Relaxed point defects in SnSi2Ge5 (I-4)

Each is one defect in a periodic cell, named by the atoms that it adds and removes. Nearby atoms may have rearranged, and its site needn't be the most stable one. Unless it was free, the lattice is the bulk crystal's, which may come from another functional.

One interstitial Ge atom (Ge81Si32Sn16, charge +2), relaxed in r2SCAN:
129
Lattice="0 -11.444 -11.4099 -11.444 0 -11.4099 11.444 0 -11.4099" pbc="T T T"
Ge -1.292 -10.064 -29.983
Ge 1.38 -10.144 -27.064
Ge -1.348 -7.058 -27.066
Ge -4.349 -10.134 -27.047
Ge 0 -8.612 -25.689
Ge -1.612 -4.301 -24.356
Ge -1.543 -9.955 -24.299
Ge 4.182 -9.952 -24.31
Ge -7.254 -9.919 -24.292
Ge -4.186 -7.254 -24.293
Ge 1.587 -7.275 -24.342
Si -2.865 -8.608 -22.819
Si 2.872 -8.608 -22.812
Sn 0.007 -5.852 -22.832
Ge -0.014 -2.858 -22.844
Ge 1.496 -9.913 -21.351
Ge 7.192 -9.88 -21.367
Ge 4.25 -7.29 -21.367
Ge -9.911 -9.861 -21.313
Ge -4.233 -9.91 -21.347
Ge -7.205 -7.26 -21.347
Ge -1.525 -7.31 -21.318
Ge 1.571 -4.277 -21.274
Ge -4.237 -4.196 -21.333
Ge -1.568 -1.442 -21.262
Ge -8.572 -11.442 -19.962
Si -5.719 -8.586 -19.968
Si 0.005 -8.608 -19.96
Si 5.721 -8.585 -19.954
Ge -2.865 -5.731 -19.963
Si 5.731 -2.869 -19.96
Ge 8.51 -11.354 -19.882
Ge 2.928 -5.812 -19.887
Si 0.002 -2.865 -19.922
Ge -7.024 -10.087 -18.594
Ge -1.316 -10.099 -18.596
Ge 4.408 -10.094 -18.597
Ge -10.119 -7.075 -18.597
Ge -4.411 -7.089 -18.594
Ge 1.295 -7.109 -18.572
Ge 7.038 -7.078 -18.597
Ge -7.025 -4.374 -18.599
Ge -1.325 -4.383 -18.583
Ge 4.431 -4.363 -18.575
Ge -4.431 -1.369 -18.571
Ge 1.329 -1.347 -18.585
Si 5.719 -11.436 -17.102
Sn -8.582 -8.589 -17.128
Sn -2.855 -8.587 -17.127
Sn 2.874 -8.587 -17.115
Sn 8.573 -8.583 -17.116
Si -5.717 -5.727 -17.113
Si 0.005 -5.722 -17.102
Si 5.727 -5.736 -17.103
Sn -2.86 -2.859 -17.115
Sn 2.863 -2.871 -17.116
Si -0.003 -0.008 -17.104
Si 5.724 -0.005 -17.111
Ge -4.357 -10.125 -15.657
Ge 1.352 -10.111 -15.655
Ge -7.08 -7.05 -15.657
Ge -1.379 -7.031 -15.651
Ge -10.042 -4.435 -15.673
Ge 7.083 -4.404 -15.656
Ge -7.08 -1.323 -15.653
Ge 4.351 -7.035 -15.636
Ge -4.355 -4.411 -15.65
Ge 1.367 -4.405 -15.64
Ge -1.365 -1.323 -15.639
Ge 4.357 -1.318 -15.649
Si -2.871 -11.436 -14.271
Si 2.921 -11.362 -14.32
Ge -5.721 -8.588 -14.271
Ge 0.003 -8.56 -14.274
Ge 5.722 -8.585 -14.274
Si 8.523 -5.809 -14.323
Si -8.567 -5.738 -14.272
Si -2.864 -5.718 -14.259
Si 2.859 -5.719 -14.255
Ge -5.713 -2.858 -14.271
Ge 0 -2.864 -14.262
Ge 5.717 -2.868 -14.272
Si -2.858 -0.008 -14.256
Si 2.864 -0.012 -14.259
Ge -1.583 -9.899 -12.928
Ge -4.181 -7.223 -12.9
Ge 1.549 -7.219 -12.886
Ge -7.258 -4.232 -12.912
Ge -1.551 -4.217 -12.892
Ge 4.173 -4.215 -12.892
Ge -4.167 -1.512 -12.89
Ge 1.553 -1.514 -12.892
Ge 7.267 -1.498 -12.912
Ge -9.823 -1.431 -12.941
Sn 0.003 -11.319 -11.422
Si -2.87 -8.565 -11.4
Si 2.872 -8.564 -11.406
Sn -5.715 -5.719 -11.413
Sn -0.002 -5.716 -11.418
Sn 5.722 -5.721 -11.428
Si -8.539 -2.872 -11.4
Si -2.858 -2.865 -11.402
Si 2.861 -2.865 -11.403
Si 8.548 -2.857 -11.399
Sn -5.718 -0.006 -11.426
Sn 0.005 -0.013 -11.419
Sn 5.72 -0.012 -11.415
Ge -1.493 -7.26 -9.94
Ge -4.223 -4.178 -9.937
Ge 1.494 -4.178 -9.939
Ge -7.2 -1.535 -9.923
Ge -1.492 -1.549 -9.94
Ge 4.226 -1.55 -9.941
Ge -2.859 -5.722 -8.56
Ge 2.866 -5.718 -8.566
Si 0.001 -2.864 -8.558
Si 5.717 -2.859 -8.555
Ge -2.86 -0.007 -8.565
Ge 2.862 -0.005 -8.561
Si -0.002 -8.564 -8.549
Ge -1.307 -4.369 -7.191
Ge -4.41 -1.354 -7.188
Ge 1.313 -1.361 -7.191
Si 0 -5.727 -5.71
Sn -2.863 -2.871 -5.727
Sn 2.871 -2.856 -5.728
Si 0.008 -0.003 -5.708
Ge -1.393 -1.296 -4.26
Ge 0.007 -2.863 -2.936
